Relaxed structures: PtSeS on WTeS

In the stack, the two sheets are strained by up to about 3% to share a cell.

The stack (Pt12S25Se12Te13W13), relaxed in r2SCAN+rVV10:
75
Lattice="12.2871 0 0 -6.1436 10.641 0 0 0 23.2634" pbc="T T F"
Te 7.089 0.273 7.023
Te 3.78 1.091 7.024
Te 0.473 1.91 7.024
Te 9.452 2.728 7.024
Te 6.144 3.547 7.024
Te 2.836 4.365 7.022
Te -0.473 5.184 7.022
Te 8.506 6.003 7.024
Te 5.199 6.822 7.024
Te 1.89 7.64 7.022
Te -1.418 8.458 7.023
Te -4.726 9.277 7.025
Te 4.254 10.095 7.024
W 0 -0.001 8.897
W 8.978 0.818 8.895
W 5.67 1.638 8.895
W 2.365 2.456 8.895
W -0.945 3.271 8.893
W 8.035 4.091 8.894
W 4.728 4.913 8.894
W 1.419 5.73 8.89
W -1.892 6.547 8.892
W 7.089 7.367 8.897
W 3.781 8.187 8.895
W 0.47 9.006 8.892
W -2.837 9.823 8.896
S 2.839 4.371 10.344
S -0.47 5.18 10.337
S 1.886 7.644 10.34
S -1.422 8.455 10.345
S 7.085 0.273 10.352
S 3.782 1.092 10.355
S 0.478 1.91 10.35
S 9.454 2.725 10.353
S 6.145 3.548 10.353
S 8.507 5.997 10.351
S 5.197 6.825 10.353
S -4.726 9.275 10.356
S 4.251 10.098 10.354
S 2.358 0.171 13.651
S 8.504 0.17 13.654
S -0.72 1.944 13.655
S 5.431 1.944 13.652
S 2.355 3.711 13.66
S 8.498 3.718 13.654
S -0.717 5.494 13.666
S 5.431 5.486 13.654
S -3.785 7.269 13.654
S 2.363 7.261 13.663
S -0.708 9.042 13.659
S 5.431 9.034 13.651
Pt 0.31 0.17 14.902
Pt 6.454 0.171 14.906
Pt 3.382 1.942 14.907
Pt 9.525 1.944 14.907
Pt 0.309 3.716 14.909
Pt 6.453 3.716 14.907
Pt -2.764 5.491 14.907
Pt 3.383 5.489 14.907
Pt 0.31 7.265 14.91
Pt 6.453 7.264 14.905
Pt -2.762 9.038 14.906
Pt 3.383 9.038 14.907
Se 4.407 0.17 16.298
Se 10.55 0.171 16.296
Se 1.334 1.942 16.297
Se 7.477 1.944 16.299
Se -1.74 3.717 16.298
Se 4.406 3.715 16.299
Se 1.334 5.49 16.298
Se 7.476 5.49 16.298
Se -1.739 7.265 16.297
Se 4.406 7.264 16.297
Se -4.81 9.038 16.295
Se 1.335 9.039 16.298
